Relaxed crystal structures

Hg2NI (P63/mmc), relaxed in r2SCAN:
{"group": "P6_3/mmc", "cell": {"a": 6.8, "c": 11.421}, "sites": [["Hg", "6g", 0.5, 0, 0], ["Hg", "2c", "1/3", "2/3", 0.25], ["N", "4f", "1/3", "2/3", 0.0689], ["I", "2d", "1/3", "2/3", 0.75], ["I", "2a", 0, 0, 0]]}

ZrNI (Pmmn), relaxed in r2SCAN:
{"group": "Pmmn", "origin": 1, "cell": {"a": 4.114, "b": 3.756, "c": 9.806}, "sites": [["Zr", "2b", 0, 0.5, 0.087], ["N", "2a", 0, 0, 0.9765], ["I", "2a", 0, 0, 0.3226]]}

N3I (P21/m), relaxed in r2SCAN:
{"group": "P2_1/m", "cell": {"a": 4.436, "b": 8.011, "c": 5.242, "beta": 87.45}, "sites": [["I", "2a", 0, 0, 0], ["N", "2e", 0.202, 0.25, 0.1125], ["N", "2e", 0.3401, 0.25, 0.3101], ["N", "2e", 0.4758, 0.25, 0.4885]]}

CuN2I (Pmn21), relaxed in r2SCAN:
{"group": "Pmn2_1", "cell": {"a": 4.195, "b": 8.598, "c": 5.723}, "sites": [["Cu", "2a", 0, 0.1271, 0], ["I", "2a", 0, 0.8642, 0.226], ["N", "2a", 0, 0.305, 0.193], ["N", "2a", 0, 0.4108, 0.3018]]}

CuN2I2 (C2/m), relaxed in r2SCAN:
{"group": "C2/m", "cell": {"a": 7.348, "b": 4.279, "c": 19.655, "beta": 94.03}, "sites": [["I", "4i", 0.9354, 0, 0.0623], ["I", "4i", 0.774, 0, 0.2333], ["Cu", "4i", 0.1168, 0, 0.2803], ["N", "4i", 0.1397, 0, 0.3765], ["N", "4i", 0.1538, 0, 0.4328]]}

CuNI (Pnnm), relaxed in r2SCAN:
{"group": "Pnnm", "cell": {"a": 12.839, "b": 5.538, "c": 4.197}, "sites": [["Cu", "4g", 0.1591, 0.2337, 0], ["I", "4g", 0.3404, 0.0194, 0], ["N", "4g", 0.0387, 0.0456, 0]]}

Cu3N2I3 (Pmma), relaxed in r2SCAN:
{"group": "Pmma", "cell": {"a": 17.091, "b": 4.213, "c": 5.755}, "sites": [["Cu", "4i", 0.1178, 0, 0.2347], ["Cu", "2f", 0.25, 0.5, 0.7241], ["I", "4j", 0.1191, 0.5, 0.503], ["I", "2e", 0.25, 0, -0.0033], ["N", "4i", 0.0288, 0, 0.0453]]}

CuN2I (Pmma), relaxed in r2SCAN:
{"group": "Pmma", "cell": {"a": 8.841, "b": 4.205, "c": 5.058}, "sites": [["Cu", "2e", 0.25, 0, 0.2119], ["I", "2f", 0.25, 0.5, 0.5124], ["N", "4i", 0.0601, 0, 0.0314]]}

Cu2N2ICl (Pmn21), relaxed in r2SCAN:
{"group": "Pmn2_1", "cell": {"a": 3.981, "b": 12.576, "c": 5.441}, "sites": [["Cu", "2a", 0, 0.092, 0.0448], ["I", "2a", 0, 0.9033, 0.2377], ["N", "2a", 0, 0.2147, 0.234], ["N", "2a", 0, 0.2935, 0.328], ["Cu", "2a", 0, 0.4199, 0.5], ["Cl", "2a", 0, 0.5674, 0.2374]]}

CuNI (C2/m), relaxed in r2SCAN:
{"group": "C2/m", "cell": {"a": 13.241, "b": 4.143, "c": 7.249, "beta": 119.5}, "sites": [["Cu", "4i", 0.3001, 0, 0.938], ["I", "4i", 0.3065, 0, 0.3053], ["N", "4i", 0.4554, 0, 0.9891]]}

Cu2N2IBr (Pmn21), relaxed in r2SCAN:
{"group": "Pmn2_1", "cell": {"a": 4.063, "b": 12.612, "c": 5.437}, "sites": [["Cu", "2a", 0, 0.0928, 0.04], ["I", "2a", 0, 0.9052, 0.2396], ["N", "2a", 0, 0.2146, 0.2317], ["N", "2a", 0, 0.2923, 0.3296], ["Cu", "2a", 0, 0.4142, 0.5183], ["Br", "2a", 0, 0.5813, 0.2851]]}
